Relaxed surfaces of BSb4Cu15Se20 (I-4)

Miller indices refer to the conventional cell with roughly a = 12.4 Å, c = 11.2 Å. A slab's termination, or an adsorbate's site, needn't be the most stable one. Unless it was free, the lattice is the bulk crystal's, which may come from another functional.

A (310) slab (3 B, 45 Cu, 12 Sb and 60 Se atoms), relaxed in r2SCAN with the first 40 atoms held:
120
Lattice="11.1748 0 0 -5.5874 19.7009 0 0 0 24.4999" pbc="T T F"
Se 4.058 1.896 11.136
Cu 0.017 3.887 11.08
Se 4.046 6.111 11.146
Sb 0.031 15.727 11.144
Sb 5.557 4.002 11.172
Se -1.454 5.789 11.208
Cu 5.57 8.006 11.153
Se -1.532 9.985 11.214
Se 4.379 10.094 11.224
Cu 0 11.821 11.206
B 5.587 11.821 11.206
Se 4.379 13.547 11.189
Se -1.532 13.657 11.198
Se -1.454 17.852 11.204
Sb 5.557 19.639 11.24
Cu 5.604 0.053 11.332
Se 9.645 2.044 11.276
Sb 0.031 7.914 11.268
Cu 5.57 15.635 11.259
Se 4.046 17.531 11.266
Se 6.795 11.838 12.933
Se 1.542 3.88 12.976
Se 1.532 11.828 13.042
Se 7.042 7.878 13.055
Cu 2.933 9.898 13.11
Cu 8.229 9.946 13.134
Cu -2.933 13.724 13.129
Cu 2.946 13.748 13.08
Se -4.058 15.831 13.102
Cu 2.933 1.923 13.243
Cu 8.229 1.874 13.219
Cu 2.794 5.91 13.176
Cu 8.381 5.91 13.176
Cu 2.654 17.797 13.224
Se 7.042 3.942 13.297
Se 1.53 15.691 13.25
Cu -2.642 17.773 13.272
Se -4.055 19.693 13.31
Se 1.542 7.94 13.376
Se 1.208 19.684 13.42
Sb 5.78 7.866 6.978
Sb 5.807 15.852 7.025
Se 4.131 1.934 7.113
Se 4.09 5.899 7.09
Sb 0.122 11.741 7.054
Se 4.132 13.875 7.12
Sb 0.239 19.673 7.068
Se 4.112 9.836 7.176
Se -1.436 17.688 7.189
Se 4.127 17.841 7.201
Se 9.982 2.317 7.307
Se -1.151 5.597 7.286
Se -1.516 9.749 7.326
Se -1.55 13.704 7.252
Cu 5.193 3.934 7.733
Cu 10.745 0.147 7.831
Cu 5.085 11.863 7.849
Cu -0.375 15.675 7.774
Cu -0.395 7.756 7.892
B -0.276 3.952 7.957
Cu 8.472 1.925 9.129
Cu 2.797 1.984 9.069
Se 1.349 3.947 9.086
Se 7.12 3.94 9.086
Cu 2.798 5.919 9.076
Cu 8.488 5.948 9.097
Se 1.613 15.667 9.07
Se -4.05 19.681 9.138
Se 1.594 7.965 9.18
Cu 8.258 9.919 9.248
Cu -2.906 13.682 9.22
Cu 2.998 13.662 9.204
Cu -2.744 17.671 9.168
Cu 2.826 17.737 9.183
Se 7.023 7.842 9.282
Cu 2.973 9.966 9.263
Se 1.455 11.82 9.329
Se -4.175 15.743 9.348
Se 7.033 0.012 9.398
Se 6.79 11.803 9.506
Se -1.462 9.742 15.037
Se -1.436 14.024 15.031
Se 4.426 1.746 15.083
Sb 0.026 3.915 15.108
Se -1.416 6.088 15.126
Se 4.197 13.63 15.107
Se -1.149 17.923 15.107
B -0.009 19.687 15.138
Se 9.671 1.77 15.175
Se 4.175 5.66 15.153
Sb 5.611 7.835 15.197
Se 4.165 9.959 15.154
Cu 5.867 11.843 15.172
Sb 0.025 11.856 15.156
Sb 5.626 15.804 15.227
Se 4.082 17.928 15.189
Cu 0.131 0 15.347
Cu 0.205 15.899 15.313
Cu 5.793 3.74 15.397
Cu 0.182 7.9 15.418
Cu 7.941 10.324 16.413
Cu 2.567 1.989 16.48
Cu 7.798 2.031 16.531
Cu 2.383 9.329 16.523
Cu -3.17 13.469 16.453
Cu -2.997 17.71 16.532
Cu 2.199 17.652 16.529
Cu 2.425 6.269 16.55
Cu 2.429 13.573 16.636
Cu 8.009 6.079 16.676
Se 1.148 19.695 16.814
Se 1.622 0.001 17.133
Se 1.584 4.01 17.108
Se 7.116 8.15 17.22
Se 1.508 11.52 17.202
Se 1.535 15.594 17.22
Se -3.95 15.688 17.2
Se 7.128 4.061 17.294
Se 6.651 11.912 17.4
Se 1.092 7.788 17.586

A (310) slab (3 B, 45 Cu, 12 Sb and 60 Se atoms), relaxed in r2SCAN with the first 60 atoms held:
120
Lattice="11.1748 0 0 -5.5874 19.7009 0 0 0 24.4999" pbc="T T F"
Sb 5.78 7.866 5.728
Se 4.09 5.899 5.84
Sb 0.122 11.741 5.804
Sb 5.807 15.852 5.775
Sb 0.239 19.673 5.818
Se 4.131 1.934 5.863
Se 4.112 9.836 5.926
Se 4.132 13.875 5.87
Se -1.436 17.688 5.939
Se -1.151 5.597 6.036
Se -1.55 13.704 6.002
Se 4.127 17.841 5.951
Se 9.982 2.317 6.057
Se -1.516 9.749 6.076
Cu 5.193 3.934 6.483
Cu -0.375 15.675 6.524
Cu 10.745 0.147 6.581
Cu -0.395 7.756 6.642
Cu 5.085 11.863 6.599
B -0.276 3.952 6.707
Cu 2.797 1.984 7.819
Se 1.349 3.947 7.836
Se 7.12 3.94 7.836
Cu 2.798 5.919 7.826
Cu 8.488 5.948 7.847
Se 1.613 15.667 7.82
Cu 8.472 1.925 7.879
Se 1.594 7.965 7.93
Cu -2.744 17.671 7.918
Cu 2.826 17.737 7.933
Se -4.05 19.681 7.888
Se 7.023 7.842 8.032
Cu 8.258 9.919 7.998
Cu 2.973 9.966 8.013
Cu -2.906 13.682 7.97
Cu 2.998 13.662 7.954
Se 7.033 0.012 8.148
Se 1.455 11.82 8.079
Se -4.175 15.743 8.098
Se 6.79 11.803 8.256
Cu 0.017 3.887 9.83
Se 4.058 1.896 9.886
Sb 5.557 4.002 9.922
Se 4.046 6.111 9.896
Cu 5.57 8.006 9.903
Se 4.379 13.547 9.939
Se -1.532 13.657 9.948
Sb 0.031 15.727 9.894
Se 9.645 2.044 10.026
Se -1.454 5.789 9.958
Sb 0.031 7.914 10.018
Se -1.532 9.985 9.964
Se 4.379 10.094 9.974
Cu 0 11.821 9.956
B 5.587 11.821 9.956
Cu 5.57 15.635 10.009
Se 4.046 17.531 10.016
Se -1.454 17.852 9.954
Sb 5.557 19.639 9.99
Cu 5.604 0.053 10.082
Se 1.528 3.897 11.742
Se 6.803 11.841 11.7
Se 7.086 7.873 11.774
Se 1.568 11.822 11.756
Cu 2.965 13.769 11.846
Se -4.067 15.808 11.839
Cu 2.952 9.888 11.877
Cu 8.258 9.966 11.92
Cu -2.898 13.712 11.915
Cu 2.885 1.916 11.961
Cu 8.299 1.882 12.014
Cu 2.824 5.899 11.952
Cu 8.428 5.885 11.951
Se 1.525 15.702 12.035
Cu -2.688 17.773 11.988
Cu 2.717 17.795 12.011
Se 7.045 3.93 12.093
Se 1.548 7.934 12.131
Se -4.146 19.69 12.119
Se 1.243 19.684 12.099
Se 4.427 1.741 13.776
Se -1.435 9.747 13.806
Se -1.417 14.018 13.802
Se -1.148 17.926 13.797
B 0.001 19.686 13.815
Sb 0.04 3.911 13.89
Se 4.192 5.662 13.918
Se -1.393 6.084 13.905
Sb 5.649 7.828 13.913
Se 4.19 9.945 13.909
Cu 5.878 11.84 13.935
Sb 0.062 11.855 13.875
Se 4.205 13.627 13.874
Se 9.667 1.775 13.995
Sb 5.635 15.798 13.979
Se 4.076 17.918 13.999
Cu 0.201 15.918 14.083
Cu 5.79 3.722 14.17
Cu 0.212 7.895 14.18
Cu -5.484 19.697 14.183
Cu 2.604 1.982 15.222
Cu 7.962 10.353 15.16
Cu -3.158 13.436 15.201
Cu 7.754 2.047 15.289
Cu 2.446 6.288 15.309
Cu 2.408 9.301 15.27
Cu 2.157 17.631 15.281
Cu -2.969 17.704 15.257
Cu 8.015 6.07 15.433
Cu 2.43 13.582 15.394
Se 1.132 19.691 15.509
Se 1.632 4.008 15.865
Se 7.133 8.16 15.944
Se 1.529 11.507 15.926
Se -3.92 15.681 15.933
Se -3.919 19.696 15.899
Se 1.505 15.58 16.005
Se 7.106 4.075 16.078
Se 6.649 11.907 16.17
Se 1.104 7.789 16.357

A (310) slab with H2O added as an adsorbate (3 B, 45 Cu, 2 H, 1 O, 12 Sb and 60 Se atoms), relaxed in r2SCAN with the first 60 atoms held:
123
Lattice="11.1748 0 0 -5.5874 19.7009 0 0 0 24.4999" pbc="T T F"
Se 1.092 7.788 5.664
Se 6.651 11.912 5.85
Se 7.128 4.061 5.956
Se 7.116 8.15 6.03
Se 1.508 11.52 6.048
Se 1.535 15.594 6.03
Se 1.622 0.001 6.117
Se 1.584 4.01 6.142
Se -3.95 15.688 6.05
Se 1.148 19.695 6.436
Cu 8.009 6.079 6.573
Cu 2.429 13.573 6.614
Cu 7.798 2.031 6.719
Cu 2.425 6.269 6.7
Cu 2.383 9.329 6.727
Cu -2.997 17.71 6.718
Cu 2.199 17.652 6.721
Cu 2.567 1.989 6.77
Cu 7.941 10.324 6.837
Cu -3.17 13.469 6.797
Cu 0.182 7.9 7.832
Cu 0.131 0 7.903
Cu 5.793 3.74 7.853
Cu 0.205 15.899 7.936
Sb 5.626 15.804 8.023
Se 9.671 1.77 8.075
Sb 0.026 3.915 8.142
Se 4.175 5.66 8.096
Se -1.416 6.088 8.124
Sb 5.611 7.835 8.053
Se 4.165 9.959 8.096
Cu 5.867 11.843 8.078
Sb 0.025 11.856 8.094
Se 4.197 13.63 8.143
Se -1.149 17.923 8.143
Se 4.082 17.928 8.061
B -0.009 19.687 8.112
Se 4.426 1.746 8.167
Se -1.462 9.742 8.212
Se -1.436 14.024 8.219
Se 1.208 19.684 9.83
Se 1.542 7.94 9.873
Se -4.055 19.693 9.94
Cu 2.933 1.923 10.007
Cu 8.229 1.874 10.031
Se 7.042 3.942 9.953
Se 1.53 15.691 10
Cu -2.642 17.773 9.978
Cu 2.654 17.797 10.026
Cu 2.794 5.91 10.074
Cu 8.381 5.91 10.074
Cu 2.933 9.898 10.14
Cu 8.229 9.946 10.116
Cu -2.933 13.724 10.121
Se -4.058 15.831 10.148
Se 7.042 7.878 10.195
Se 1.532 11.828 10.208
Cu 2.946 13.748 10.17
Se 1.542 3.88 10.274
Se 6.795 11.838 10.317
Cu 5.588 0.038 11.909
Se 9.63 2.031 11.981
Sb 0.026 7.896 11.994
Se -1.552 9.988 12.045
Cu -0.029 11.819 12.033
B 5.566 11.831 12.022
Cu 5.561 15.641 11.997
Se 4.047 17.547 11.978
Sb 5.585 19.649 12.022
Se 4.068 1.898 12.122
Cu -0.005 3.891 12.115
Sb 5.589 4.005 12.102
Se -1.493 5.785 12.06
Se 4.038 6.103 12.127
Cu 5.506 8.02 12.066
Se 4.349 10.113 12.061
Se -1.557 13.649 12.064
Se 4.364 13.558 12.08
Sb 0.026 15.728 12.102
Se -1.482 17.855 12.063
Se 6.788 11.807 13.719
Se 7.015 0.015 13.852
Se 6.984 7.838 13.949
Se 1.427 11.828 13.927
Se -4.185 15.761 13.91
Cu 8.227 9.912 13.983
Cu 2.927 9.96 13.999
Cu -2.934 13.689 14.02
Cu 2.958 13.686 14.038
Cu 8.469 1.915 14.132
Se 1.316 3.947 14.141
Se 1.57 7.956 14.093
Cu -2.749 17.679 14.108
Cu 2.824 17.753 14.057
Se -4.048 19.695 14.136
Cu 2.795 2.004 14.18
Se 7.123 3.934 14.2
Cu 2.775 5.907 14.183
Cu 8.465 5.961 14.176
Se 1.594 15.689 14.186
B -0.29 3.947 15.296
Cu 10.734 0.138 15.426
Cu -0.432 7.737 15.358
Cu 5.178 3.944 15.526
Cu -0.388 15.719 15.483
Cu 5.46 11.842 15.731
Se -1.55 9.748 15.928
Se 9.978 2.309 15.954
Se -1.174 5.584 15.983
Se 4.155 9.877 16.024
Se -1.557 13.727 15.99
Se 4.117 1.945 16.145
Se 4.188 13.825 16.062
Se -1.456 17.712 16.096
Se 4.104 17.839 16.054
Se 4.062 5.898 16.174
Sb 0.109 11.742 16.196
Sb 5.78 15.847 16.229
Sb 0.232 19.689 16.188
Sb 5.748 7.866 16.261
H 7.627 11.006 17.051
H -3.522 12.525 17.094
O 7.045 11.772 17.182

A (310) slab with H2O added as an adsorbate (3 B, 45 Cu, 2 H, 1 O, 12 Sb and 60 Se atoms), relaxed in r2SCAN with the first 60 atoms held:
123
Lattice="11.1748 0 0 -5.5874 19.7009 0 0 0 24.4999" pbc="T T F"
Sb 5.78 7.866 5.728
Se 4.09 5.899 5.84
Sb 0.122 11.741 5.804
Sb 5.807 15.852 5.775
Sb 0.239 19.673 5.818
Se 4.131 1.934 5.863
Se 4.112 9.836 5.926
Se 4.132 13.875 5.87
Se -1.436 17.688 5.939
Se -1.151 5.597 6.036
Se -1.55 13.704 6.002
Se 4.127 17.841 5.951
Se 9.982 2.317 6.057
Se -1.516 9.749 6.076
Cu 5.193 3.934 6.483
Cu -0.375 15.675 6.524
Cu 10.745 0.147 6.581
Cu -0.395 7.756 6.642
Cu 5.085 11.863 6.599
B -0.276 3.952 6.707
Cu 2.797 1.984 7.819
Se 1.349 3.947 7.836
Se 7.12 3.94 7.836
Cu 2.798 5.919 7.826
Cu 8.488 5.948 7.847
Se 1.613 15.667 7.82
Cu 8.472 1.925 7.879
Se 1.594 7.965 7.93
Cu -2.744 17.671 7.918
Cu 2.826 17.737 7.933
Se -4.05 19.681 7.888
Se 7.023 7.842 8.032
Cu 8.258 9.919 7.998
Cu 2.973 9.966 8.013
Cu -2.906 13.682 7.97
Cu 2.998 13.662 7.954
Se 7.033 0.012 8.148
Se 1.455 11.82 8.079
Se -4.175 15.743 8.098
Se 6.79 11.803 8.256
Cu 0.017 3.887 9.83
Se 4.058 1.896 9.886
Sb 5.557 4.002 9.922
Se 4.046 6.111 9.896
Cu 5.57 8.006 9.903
Se 4.379 13.547 9.939
Se -1.532 13.657 9.948
Sb 0.031 15.727 9.894
Se 9.645 2.044 10.026
Se -1.454 5.789 9.958
Sb 0.031 7.914 10.018
Se -1.532 9.985 9.964
Se 4.379 10.094 9.974
Cu 0 11.821 9.956
B 5.587 11.821 9.956
Cu 5.57 15.635 10.009
Se 4.046 17.531 10.016
Se -1.454 17.852 9.954
Sb 5.557 19.639 9.99
Cu 5.604 0.053 10.082
Se 1.526 3.899 11.743
Se 6.798 11.835 11.701
Se 7.083 7.867 11.777
Se 1.574 11.834 11.754
Se -4.061 15.797 11.84
Cu 2.944 9.889 11.87
Cu 8.254 9.96 11.917
Cu -2.897 13.697 11.916
Cu 2.975 13.777 11.856
Cu 2.887 1.923 11.96
Cu 8.302 1.871 12.019
Cu 2.825 5.899 11.954
Cu 8.432 5.882 11.957
Se 1.52 15.705 12.038
Cu -2.715 17.781 11.959
Cu 2.722 17.791 12.025
Se 7.051 3.924 12.09
Se 1.547 7.934 12.131
Se -4.141 19.698 12.118
Se 1.239 19.676 12.102
Se 4.424 1.742 13.778
Se -1.439 9.74 13.806
Se -1.429 13.994 13.806
Se -1.194 17.94 13.766
B -0.013 19.673 13.808
Sb 0.041 3.899 13.893
Se 4.196 5.654 13.916
Se -1.391 6.077 13.914
Sb 5.638 7.834 13.913
Se 4.183 9.959 13.9
Cu 5.855 11.843 13.937
Sb 0.059 11.85 13.867
Se 4.215 13.673 13.892
Se 9.672 1.764 14
Sb 5.682 15.809 14.003
Se 4.095 17.899 14.008
Cu 0.163 15.95 14.054
Cu 5.796 3.72 14.167
Cu 0.215 7.89 14.185
Cu -5.475 19.691 14.168
Cu 2.589 1.912 15.23
Cu 7.961 10.352 15.165
Cu -3.165 13.385 15.213
Cu 7.747 2.022 15.29
Cu 2.445 6.232 15.321
Cu 2.394 9.346 15.269
Cu 2.162 17.609 15.261
Cu 8.004 6.063 15.431
Cu 2.415 13.622 15.393
Se 1.108 19.666 15.513
Cu -2.667 17.622 15.608
Se -3.881 19.59 15.844
Se 1.635 3.955 15.864
Se 7.133 8.157 15.939
Se 1.518 11.545 15.925
Se -3.912 15.617 15.971
Se 1.406 15.593 16.027
Se 7.114 4.059 16.076
Se 6.622 11.877 16.177
Se 1.134 7.784 16.345
H -0.584 16.758 17.071
O -1.238 17.46 17.239
H -0.711 18.27 17.235

A (310) slab with NH3 added as an adsorbate (3 B, 45 Cu, 3 H, 1 N, 12 Sb and 60 Se atoms), relaxed in r2SCAN with the first 60 atoms held:
124
Lattice="11.1748 0 0 -5.5874 19.7009 0 0 0 24.4999" pbc="T T F"
Se 1.092 7.788 5.664
Se 6.651 11.912 5.85
Se 7.128 4.061 5.956
Se 7.116 8.15 6.03
Se 1.508 11.52 6.048
Se 1.535 15.594 6.03
Se 1.622 0.001 6.117
Se 1.584 4.01 6.142
Se -3.95 15.688 6.05
Se 1.148 19.695 6.436
Cu 8.009 6.079 6.573
Cu 2.429 13.573 6.614
Cu 7.798 2.031 6.719
Cu 2.425 6.269 6.7
Cu 2.383 9.329 6.727
Cu -2.997 17.71 6.718
Cu 2.199 17.652 6.721
Cu 2.567 1.989 6.77
Cu 7.941 10.324 6.837
Cu -3.17 13.469 6.797
Cu 0.182 7.9 7.832
Cu 0.131 0 7.903
Cu 5.793 3.74 7.853
Cu 0.205 15.899 7.936
Sb 5.626 15.804 8.023
Se 9.671 1.77 8.075
Sb 0.026 3.915 8.142
Se 4.175 5.66 8.096
Se -1.416 6.088 8.124
Sb 5.611 7.835 8.053
Se 4.165 9.959 8.096
Cu 5.867 11.843 8.078
Sb 0.025 11.856 8.094
Se 4.197 13.63 8.143
Se -1.149 17.923 8.143
Se 4.082 17.928 8.061
B -0.009 19.687 8.112
Se 4.426 1.746 8.167
Se -1.462 9.742 8.212
Se -1.436 14.024 8.219
Se 1.208 19.684 9.83
Se 1.542 7.94 9.873
Se -4.055 19.693 9.94
Cu 2.933 1.923 10.007
Cu 8.229 1.874 10.031
Se 7.042 3.942 9.953
Se 1.53 15.691 10
Cu -2.642 17.773 9.978
Cu 2.654 17.797 10.026
Cu 2.794 5.91 10.074
Cu 8.381 5.91 10.074
Cu 2.933 9.898 10.14
Cu 8.229 9.946 10.116
Cu -2.933 13.724 10.121
Se -4.058 15.831 10.148
Se 7.042 7.878 10.195
Se 1.532 11.828 10.208
Cu 2.946 13.748 10.17
Se 1.542 3.88 10.274
Se 6.795 11.838 10.317
Cu 5.601 0.026 11.917
Se 9.62 2.024 11.987
Sb 0.025 7.902 11.994
Cu -0.039 11.817 12.027
B 5.575 11.83 12.017
Cu 5.548 15.646 11.992
Se 4.04 17.551 11.988
Sb 5.585 19.649 12.022
Se 4.088 1.897 12.106
Cu -0.044 3.895 12.082
Sb 5.603 4.005 12.113
Se -1.507 5.798 12.073
Se 4.055 6.105 12.109
Cu 5.516 8.026 12.074
Se -1.562 9.985 12.061
Se 4.347 10.113 12.061
Se 4.362 13.554 12.08
Se -1.565 13.651 12.075
Sb 0.022 15.724 12.104
Se -1.485 17.854 12.066
Se 6.768 11.806 13.739
Se 7.026 0.033 13.866
Se 1.416 11.826 13.92
Se -4.198 15.757 13.908
Se 6.984 7.827 13.967
Cu 8.22 9.91 14.018
Cu 2.932 9.972 14.016
Cu -2.94 13.69 14.046
Se 1.54 0.022 14.137
Cu 2.793 2.062 14.142
Se 1.283 3.954 14.051
Cu 2.772 5.867 14.143
Se 1.578 7.946 14.088
Cu 2.973 13.655 14.061
Cu -2.772 17.69 14.101
Cu 2.818 17.751 14.074
Cu 8.517 1.925 14.176
Se 7.171 3.937 14.209
Cu 8.508 5.956 14.226
Se 1.6 15.677 14.181
Cu -0.398 7.78 15.409
Cu 5.058 11.86 15.393
Cu 10.759 0.137 15.475
Cu 5.211 3.935 15.504
Cu -0.388 15.681 15.474
B 0.041 3.954 15.702
Se -1.546 9.767 15.942
Se 9.983 2.292 15.995
Se -1.157 5.635 16.02
Se -1.579 13.723 16.011
Se 4.11 1.953 16.124
Se 4.066 5.883 16.143
Se 4.078 9.842 16.101
Se 4.108 13.867 16.144
Se -1.452 17.691 16.077
Se 4.115 17.833 16.064
Sb 0.093 11.759 16.197
Sb 5.789 15.84 16.232
Sb 0.222 19.667 16.188
Sb 5.75 7.882 16.271
H 1.653 3.105 16.922
N 1.05 3.933 16.949
H 1.669 4.751 16.935
H 0.539 3.931 17.83

A (310) slab with NH3 added as an adsorbate (3 B, 45 Cu, 3 H, 1 N, 12 Sb and 60 Se atoms), relaxed in r2SCAN with the first 60 atoms held:
124
Lattice="11.1748 0 0 -5.5874 19.7009 0 0 0 24.4999" pbc="T T F"
Sb 5.78 7.866 5.728
Se 4.09 5.899 5.84
Sb 0.122 11.741 5.804
Sb 5.807 15.852 5.775
Sb 0.239 19.673 5.818
Se 4.131 1.934 5.863
Se 4.112 9.836 5.926
Se 4.132 13.875 5.87
Se -1.436 17.688 5.939
Se -1.151 5.597 6.036
Se -1.55 13.704 6.002
Se 4.127 17.841 5.951
Se 9.982 2.317 6.057
Se -1.516 9.749 6.076
Cu 5.193 3.934 6.483
Cu -0.375 15.675 6.524
Cu 10.745 0.147 6.581
Cu -0.395 7.756 6.642
Cu 5.085 11.863 6.599
B -0.276 3.952 6.707
Cu 2.797 1.984 7.819
Se 1.349 3.947 7.836
Se 7.12 3.94 7.836
Cu 2.798 5.919 7.826
Cu 8.488 5.948 7.847
Se 1.613 15.667 7.82
Cu 8.472 1.925 7.879
Se 1.594 7.965 7.93
Cu -2.744 17.671 7.918
Cu 2.826 17.737 7.933
Se -4.05 19.681 7.888
Se 7.023 7.842 8.032
Cu 8.258 9.919 7.998
Cu 2.973 9.966 8.013
Cu -2.906 13.682 7.97
Cu 2.998 13.662 7.954
Se 7.033 0.012 8.148
Se 1.455 11.82 8.079
Se -4.175 15.743 8.098
Se 6.79 11.803 8.256
Cu 0.017 3.887 9.83
Se 4.058 1.896 9.886
Sb 5.557 4.002 9.922
Se 4.046 6.111 9.896
Cu 5.57 8.006 9.903
Se 4.379 13.547 9.939
Se -1.532 13.657 9.948
Sb 0.031 15.727 9.894
Se 9.645 2.044 10.026
Se -1.454 5.789 9.958
Sb 0.031 7.914 10.018
Se -1.532 9.985 9.964
Se 4.379 10.094 9.974
Cu 0 11.821 9.956
B 5.587 11.821 9.956
Cu 5.57 15.635 10.009
Se 4.046 17.531 10.016
Se -1.454 17.852 9.954
Sb 5.557 19.639 9.99
Cu 5.604 0.053 10.082
Se 1.528 3.899 11.74
Se 6.802 11.837 11.7
Se 7.085 7.868 11.776
Se 1.573 11.832 11.754
Se -4.057 15.801 11.836
Cu 2.946 9.89 11.872
Cu 8.256 9.961 11.919
Cu -2.893 13.7 11.919
Cu 2.97 13.778 11.852
Cu 2.89 1.926 11.963
Cu 8.295 1.872 12.013
Cu 2.827 5.899 11.955
Cu 8.432 5.883 11.956
Se 1.517 15.706 12.039
Cu -2.703 17.784 11.971
Cu 2.717 17.791 12.019
Se 7.049 3.927 12.09
Se 1.549 7.934 12.13
Se -4.135 19.696 12.12
Se 1.236 19.676 12.101
Se 4.426 1.744 13.782
Se -1.436 9.743 13.806
Se -1.427 14.002 13.812
Se -1.199 17.944 13.795
B -0.013 19.673 13.81
Sb 0.041 3.903 13.888
Se 4.197 5.655 13.919
Se -1.39 6.079 13.914
Sb 5.641 7.833 13.912
Se 4.186 9.957 13.901
Cu 5.863 11.842 13.935
Sb 0.059 11.855 13.867
Se 4.224 13.667 13.876
Se 9.667 1.771 13.991
Sb 5.679 15.814 13.993
Se 4.086 17.898 13.999
Cu 0.167 15.957 14.066
Cu -5.49 19.695 14.144
Cu 5.798 3.722 14.172
Cu 0.218 7.89 14.183
Cu 2.582 1.911 15.226
Cu 7.961 10.351 15.162
Cu -3.17 13.409 15.216
Cu 7.747 2.036 15.285
Cu 2.445 6.238 15.32
Cu 2.399 9.333 15.266
Cu 2.156 17.61 15.261
Cu 8.006 6.065 15.431
Cu 2.433 13.604 15.378
Se 1.123 19.674 15.505
Cu -2.575 17.672 15.742
Se -3.904 19.591 15.824
Se 1.636 3.959 15.86
Se 7.133 8.158 15.939
Se 1.525 11.535 15.92
Se -3.905 15.651 15.946
Se 1.441 15.579 16.016
Se 7.11 4.066 16.085
Se 6.628 11.884 16.174
Se 1.131 7.783 16.348
H -0.588 16.767 17.203
N -1.269 17.515 17.34
H -0.734 18.376 17.401
H -1.713 17.366 18.239

A (310) slab (3 B, 45 Cu, 12 Sb and 60 Se atoms), relaxed in r2SCAN with the first 60 atoms held:
120
Lattice="11.1748 0 0 -5.5874 19.7009 0 0 0 24.4999" pbc="T T F"
Se 1.092 7.788 5.664
Se 6.651 11.912 5.85
Se 7.128 4.061 5.956
Se 7.116 8.15 6.03
Se 1.508 11.52 6.048
Se 1.535 15.594 6.03
Se 1.622 0.001 6.117
Se 1.584 4.01 6.142
Se -3.95 15.688 6.05
Se 1.148 19.695 6.436
Cu 8.009 6.079 6.573
Cu 2.429 13.573 6.614
Cu 7.798 2.031 6.719
Cu 2.425 6.269 6.7
Cu 2.383 9.329 6.727
Cu -2.997 17.71 6.718
Cu 2.199 17.652 6.721
Cu 2.567 1.989 6.77
Cu 7.941 10.324 6.837
Cu -3.17 13.469 6.797
Cu 0.182 7.9 7.832
Cu 0.131 0 7.903
Cu 5.793 3.74 7.853
Cu 0.205 15.899 7.936
Sb 5.626 15.804 8.023
Se 9.671 1.77 8.075
Sb 0.026 3.915 8.142
Se 4.175 5.66 8.096
Se -1.416 6.088 8.124
Sb 5.611 7.835 8.053
Se 4.165 9.959 8.096
Cu 5.867 11.843 8.078
Sb 0.025 11.856 8.094
Se 4.197 13.63 8.143
Se -1.149 17.923 8.143
Se 4.082 17.928 8.061
B -0.009 19.687 8.112
Se 4.426 1.746 8.167
Se -1.462 9.742 8.212
Se -1.436 14.024 8.219
Se 1.208 19.684 9.83
Se 1.542 7.94 9.873
Se -4.055 19.693 9.94
Cu 2.933 1.923 10.007
Cu 8.229 1.874 10.031
Se 7.042 3.942 9.953
Se 1.53 15.691 10
Cu -2.642 17.773 9.978
Cu 2.654 17.797 10.026
Cu 2.794 5.91 10.074
Cu 8.381 5.91 10.074
Cu 2.933 9.898 10.14
Cu 8.229 9.946 10.116
Cu -2.933 13.724 10.121
Se -4.058 15.831 10.148
Se 7.042 7.878 10.195
Se 1.532 11.828 10.208
Cu 2.946 13.748 10.17
Se 1.542 3.88 10.274
Se 6.795 11.838 10.317
Cu 5.587 0.03 11.909
Se 9.632 2.034 11.98
Sb 0.025 7.902 11.995
Cu -0.037 11.819 12.026
B 5.573 11.832 12.015
Cu 5.552 15.642 11.992
Se 4.044 17.546 11.978
Sb 5.584 19.648 12.022
Se 4.072 1.893 12.118
Cu -0.006 3.896 12.113
Sb 5.59 4.005 12.104
Se -1.494 5.789 12.062
Se 4.038 6.106 12.123
Cu 5.499 8.02 12.063
Se -1.559 9.988 12.052
Se 4.346 10.115 12.06
Se -1.567 13.648 12.073
Se 4.361 13.555 12.079
Sb 0.022 15.72 12.102
Se -1.484 17.85 12.064
Se 6.766 11.808 13.735
Se 7.019 0.011 13.849
Se 6.976 7.843 13.949
Se 1.414 11.825 13.921
Se -4.198 15.751 13.91
Cu 8.22 9.915 14.002
Cu 2.938 9.982 14.019
Cu -2.938 13.685 14.045
Cu 8.473 1.91 14.131
Se 1.324 3.949 14.133
Se 1.58 7.967 14.087
Cu 2.971 13.653 14.06
Cu -2.763 17.675 14.104
Cu 2.817 17.739 14.055
Se -4.05 19.693 14.137
Cu 2.796 2.001 14.171
Se 7.134 3.932 14.201
Cu 2.778 5.916 14.177
Cu 8.46 5.967 14.177
Se 1.599 15.668 14.178
B -0.282 3.953 15.285
Cu 10.728 0.145 15.423
Cu -0.423 7.761 15.358
Cu 5.061 11.861 15.395
Cu 5.185 3.937 15.515
Cu -0.388 15.672 15.473
Se 9.984 2.318 15.949
Se -1.555 9.747 15.925
Se -1.156 5.596 15.967
Se -1.576 13.713 16.008
Se 4.102 17.842 16.048
Se 4.12 1.936 16.135
Se 4.092 9.84 16.095
Se 4.112 13.87 16.14
Se -1.44 17.687 16.072
Se 4.072 5.897 16.163
Sb 0.085 11.739 16.196
Sb 5.781 15.855 16.232
Sb 0.231 19.676 16.183
Sb 5.761 7.866 16.267
